Relaxed structures from a DFT study of Al substituting for Cu at the (211) twin boundary in θ-CuAl2

They can include metastable forms and reference structures, such as a clean host or a free molecule. Learned potentials proposed many of the starting structures, and made any amorphous part.

A bicrystal and its third vector (97 Al and 47 Cu atoms), relaxed in r2SCAN:
144
Lattice="6.8402 -4.8015 0.0003 1.689 9.603 -0.0116 -0.0202 -0.0304 28.1722" pbc="T T T"
Cu 1.471 2.075 0.714
Cu 2.316 6.878 0.714
Al 4.465 -0.748 1.032
Al 5.31 4.054 1.02
Al 5.982 -3.618 1.329
Al 6.826 1.184 1.317
Al 1.544 -0.371 1.504
Al 2.388 4.431 1.494
Al 3.809 1.881 1.703
Al 4.653 6.683 1.704
Cu 6.794 -1.253 1.833
Cu 7.639 3.549 1.823
Cu 5.329 0.293 3.061
Cu 6.173 5.095 3.061
Al 1.462 2.049 3.263
Al 2.307 6.852 3.265
Al 5.315 -2.189 3.723
Al 3.004 -0.576 3.695
Al 6.158 2.613 3.709
Al 3.849 4.226 3.683
Al 7.636 -0.095 4.025
Al 8.48 4.707 4.016
Cu 3.806 1.754 4.243
Cu 4.651 6.557 4.246
Cu 2.287 3.205 5.409
Cu 3.133 8.008 5.412
Al 5.297 0.216 5.614
Al 6.142 5.02 5.616
Al 7.636 2.361 5.941
Al 6.791 -2.441 5.957
Al 2.304 0.742 6.058
Al 3.149 5.542 6.058
Al 3.796 -1.896 6.377
Al 4.64 2.904 6.358
Cu 7.637 -0.115 6.583
Cu 8.48 4.687 6.574
Cu 6.131 1.357 7.736
Cu 5.284 -3.445 7.757
Al 2.279 3.136 7.967
Al 3.125 7.939 7.969
Al 3.78 0.493 8.3
Al 4.622 5.296 8.302
Al 6.119 -1.119 8.369
Al 6.96 3.682 8.354
Al 0.788 1.008 8.712
Al 1.634 5.804 8.71
Cu 3.775 -1.973 8.93
Cu 4.62 2.829 8.907
Cu 2.283 -0.53 10.136
Cu 3.128 4.266 10.122
Al 5.269 -3.494 10.296
Al 6.116 1.302 10.268
Al 0.778 3.404 10.572
Al 1.635 8.205 10.551
Al 3.15 1.796 10.744
Al 4.008 6.591 10.758
Al 5.452 3.999 11.049
Al 4.617 -0.789 11.06
Cu 0.776 0.927 11.264
Cu 1.617 5.703 11.267
Cu 6.085 -2.324 12.341
Cu 6.96 2.473 12.309
Al 2.274 -0.616 12.715
Al 3.085 4.105 12.713
Al 4.678 1.684 13.004
Al 7.794 4.771 12.973
Al 6.988 -0.081 13.055
Al 5.53 6.511 13.064
Al 2.474 6.781 13.273
Al 1.489 1.973 13.364
Cu 4.602 -0.727 13.642
Cu 5.429 4.061 13.641
Al 7.007 2.562 14.696
Cu 6.199 -2.162 14.796
Al 3.208 0.715 15.098
Al 4.049 5.519 15.118
Al 1.681 3.574 15.431
Al 2.596 8.382 15.37
Al 6.997 5.152 15.594
Al 6.081 0.196 15.654
Al 3.868 -1.915 15.804
Al 4.627 2.88 15.831
Cu 0.885 1.206 15.925
Cu 1.693 6.03 15.928
Cu 2.343 -0.337 17.169
Cu 3.171 4.488 17.168
Al 6.209 -2.119 17.379
Al 7.039 2.718 17.43
Al 4.642 0.537 17.817
Al 2.338 2.151 17.82
Al 5.504 5.33 17.773
Al 3.181 6.959 17.814
Al 0.04 0.045 18.121
Al 0.858 4.849 18.126
Cu 3.855 -1.806 18.352
Cu 4.691 3.007 18.352
Cu 5.372 -3.259 19.523
Cu 6.203 1.543 19.536
Al 2.365 -0.268 19.732
Al 3.202 4.543 19.726
Al 0.869 2.393 20.052
Al 1.71 7.194 20.052
Al 5.354 -0.797 20.178
Al 6.199 4.016 20.162
Al 3.857 1.852 20.476
Al 4.71 6.653 20.466
Cu 0.025 0.069 20.682
Cu 0.863 4.867 20.686
Cu 3.217 8.198 21.847
Cu 2.372 3.398 21.853
Al 5.377 -3.186 22.086
Al 6.222 1.617 22.085
Al 3.879 -0.546 22.423
Al 4.725 4.254 22.409
Al 1.541 1.072 22.467
Al 2.385 5.873 22.465
Al 6.867 -1.056 22.836
Al 7.714 3.749 22.821
Cu 3.881 1.922 23.023
Cu 4.726 6.722 23.016
Cu 5.372 0.481 24.231
Cu 6.217 5.283 24.228
Al 2.382 3.443 24.389
Al 3.229 8.246 24.385
Al 6.87 -3.446 24.683
Al 7.713 1.356 24.672
Al 4.499 -1.846 24.882
Al 5.342 2.957 24.873
Al 3.043 0.753 25.154
Al 3.89 5.557 25.152
Cu 6.878 -0.964 25.39
Cu 7.723 3.838 25.376
Cu 1.56 2.287 26.439
Cu 2.406 7.089 26.437
Al 5.403 0.619 26.818
Al 6.247 5.418 26.817
Al 0.684 0.029 27.095
Al 3.798 3.026 27.147
Al 1.525 4.832 27.098
Al 2.955 -1.775 27.157
Al 6.148 -2.033 27.465
Al 6.996 2.77 27.454
Cu 3.06 0.652 27.717
Cu 3.903 5.454 27.716

A bicrystal and its third vector (96 Al and 48 Cu atoms), relaxed in r2SCAN:
144
Lattice="6.8402 -4.8015 0 1.689 9.603 0 0 0 28.1434" pbc="T T T"
Cu 1.468 2.081 0.713
Cu 2.312 6.882 0.713
Al 4.461 -0.746 1.021
Al 5.306 4.055 1.021
Al 5.978 -3.615 1.321
Al 6.823 1.187 1.321
Al 1.541 -0.367 1.495
Al 2.385 4.434 1.495
Al 3.803 1.88 1.707
Al 4.648 6.682 1.707
Cu 6.791 -1.25 1.823
Cu 7.635 3.552 1.823
Cu 5.325 0.295 3.063
Cu 6.169 5.097 3.063
Al 1.459 2.053 3.266
Al 2.304 6.855 3.266
Al 5.309 -2.187 3.712
Al 2.999 -0.574 3.687
Al 6.154 2.615 3.712
Al 3.844 4.228 3.687
Al 7.631 -0.094 4.02
Al 8.476 4.708 4.02
Cu 3.802 1.756 4.247
Cu 4.647 6.558 4.247
Cu 2.284 3.206 5.415
Cu 3.128 8.008 5.415
Al 5.292 0.217 5.618
Al 6.137 5.018 5.618
Al 6.787 -2.441 5.949
Al 7.632 2.36 5.949
Al 2.3 0.742 6.063
Al 3.144 5.543 6.063
Al 3.79 -1.901 6.367
Al 4.635 2.901 6.367
Cu 7.632 -0.116 6.577
Cu 8.476 4.686 6.577
Cu 5.281 -3.45 7.745
Cu 6.125 1.352 7.745
Al 2.275 3.132 7.971
Al 3.12 7.933 7.971
Al 3.774 0.489 8.309
Al 4.618 5.291 8.309
Al 6.112 -1.124 8.361
Al 6.957 3.678 8.361
Al 0.784 0.999 8.719
Al 1.628 5.8 8.719
Cu 3.77 -1.978 8.915
Cu 4.615 2.824 8.915
Cu 2.278 -0.541 10.127
Cu 3.123 4.261 10.127
Al 5.269 -3.501 10.281
Al 6.113 1.3 10.281
Al 0.782 3.389 10.571
Al 1.627 8.19 10.571
Al 3.155 1.786 10.772
Al 3.999 6.588 10.772
Al 4.606 -0.813 11.052
Al 5.451 3.989 11.052
Cu 0.773 0.907 11.274
Cu 1.617 5.708 11.274
Cu 6.09 -2.347 12.335
Cu 6.935 2.455 12.335
Al 2.249 -0.675 12.714
Al 3.093 4.127 12.714
Al 6.971 -0.09 12.995
Al 4.698 1.716 13.048
Al 7.816 4.712 12.995
Al 5.542 6.517 13.048
Al 1.502 1.973 13.352
Al 2.346 6.774 13.352
Cu 4.592 -0.713 13.616
Cu 5.436 4.089 13.616
Cu 6.217 -2.081 14.785
Cu 7.061 2.721 14.785
Al 3.223 0.746 15.092
Al 4.068 5.548 15.092
Al 1.706 3.615 15.393
Al 2.551 8.416 15.393
Al 6.144 0.367 15.566
Al 6.988 5.169 15.566
Al 3.881 -1.88 15.778
Al 4.726 2.921 15.778
Cu 0.894 1.25 15.895
Cu 1.738 6.051 15.895
Cu 2.36 -0.295 17.135
Cu 3.205 4.506 17.135
Al 6.225 -2.053 17.337
Al 7.07 2.748 17.337
Al 4.686 0.574 17.759
Al 2.375 2.187 17.784
Al 5.53 5.375 17.759
Al 3.22 6.988 17.784
Al 0.053 0.094 18.091
Al 0.898 4.895 18.091
Cu 3.883 -1.756 18.319
Cu 4.727 3.045 18.319
Cu 5.401 -3.206 19.487
Cu 6.245 1.595 19.487
Al 2.392 -0.217 19.69
Al 3.237 4.585 19.69
Al 0.898 2.441 20.021
Al 1.742 7.243 20.021
Al 5.385 -0.742 20.135
Al 6.229 4.06 20.135
Al 3.894 1.901 20.438
Al 4.739 6.702 20.438
Cu 0.053 0.116 20.649
Cu 0.897 4.917 20.649
Cu 2.404 3.45 21.817
Cu 3.248 8.251 21.817
Al 5.409 -3.132 22.043
Al 6.254 1.67 22.043
Al 3.911 -0.489 22.381
Al 1.572 1.124 22.433
Al 4.755 4.312 22.381
Al 2.417 5.925 22.433
Al 6.901 -0.999 22.79
Al 7.745 3.803 22.79
Cu 3.914 1.978 22.987
Cu 4.759 6.779 22.987
Cu 5.407 0.541 24.198
Cu 6.251 5.342 24.198
Al 2.416 3.501 24.353
Al 3.26 8.303 24.353
Al 6.902 -3.389 24.643
Al 7.747 1.413 24.643
Al 4.53 -1.786 24.844
Al 5.374 3.015 24.844
Al 3.079 0.813 25.123
Al 3.923 5.614 25.123
Cu 6.912 -0.907 25.345
Cu 7.756 3.895 25.345
Cu 1.594 2.347 26.407
Cu 2.439 7.148 26.407
Al 5.436 0.675 26.786
Al 6.28 5.477 26.786
Al 2.987 -1.716 27.12
Al 0.714 0.09 27.066
Al 3.832 3.086 27.12
Al 1.558 4.891 27.066
Al 6.183 -1.973 27.423
Al 7.028 2.829 27.423
Cu 3.093 0.713 27.688
Cu 3.937 5.514 27.688

A bicrystal and its third vector (48 Al and 24 Cu atoms), relaxed in r2SCAN:
72
Lattice="7.6847 0 0 0.8445 4.8015 0 0 0 28.1885" pbc="T T T"
Cu 1.465 2.072 0.717
Al 5.311 4.056 1.021
Al 6.826 1.181 1.325
Al 2.383 4.429 1.492
Al 3.803 1.884 1.71
Cu 7.635 3.546 1.833
Cu 5.323 0.291 3.068
Al 1.455 2.045 3.271
Al 6.156 2.61 3.722
Al 3.84 4.222 3.69
Al 8.474 4.706 4.028
Cu 3.801 1.751 4.254
Cu 2.281 3.2 5.423
Al 5.29 0.21 5.627
Al 7.627 2.35 5.957
Al 2.301 0.735 6.078
Al 4.633 2.896 6.378
Cu 8.473 4.677 6.59
Cu 6.121 1.345 7.758
Al 2.272 3.122 7.984
Al 3.77 0.483 8.322
Al 6.955 3.673 8.38
Al 0.78 0.99 8.732
Cu 4.612 2.818 8.931
Cu 3.116 4.255 10.143
Al 6.105 1.289 10.298
Al 0.774 3.377 10.586
Al 3.144 1.782 10.783
Al 5.443 3.984 11.072
Cu 0.766 0.899 11.293
Cu 6.924 2.444 12.357
Al 3.084 4.122 12.732
Al 7.798 4.703 13.005
Al 4.683 1.708 13.062
Al 1.488 1.969 13.377
Cu 5.426 4.082 13.64
Cu 7.064 2.729 14.811
Al 3.218 0.745 15.115
Al 1.703 3.62 15.419
Al 6.146 0.372 15.586
Al 4.727 2.918 15.804
Cu 0.894 1.256 15.927
Cu 3.206 4.51 17.163
Al 7.074 2.756 17.365
Al 4.689 0.58 17.784
Al 2.373 2.192 17.816
Al 0.055 0.096 18.122
Cu 4.728 3.051 18.348
Cu 6.248 1.601 19.517
Al 3.239 4.592 19.721
Al 0.903 2.451 20.052
Al 6.228 4.067 20.172
Al 3.896 1.906 20.472
Cu 0.056 0.125 20.684
Cu 2.409 3.457 21.852
Al 6.257 1.679 22.078
Al 4.759 4.319 22.417
Al 1.575 1.129 22.474
Al 7.749 3.811 22.826
Cu 3.918 1.984 23.025
Cu 5.413 0.547 24.237
Al 2.424 3.512 24.392
Al 7.756 1.424 24.68
Al 5.385 3.019 24.877
Al 3.086 0.818 25.166
Cu 7.763 3.903 25.387
Cu 1.605 2.357 26.451
Al 5.445 0.68 26.826
Al 0.732 0.098 27.1
Al 3.846 3.094 27.157
Al 7.041 2.832 27.472
Cu 3.103 0.72 27.734
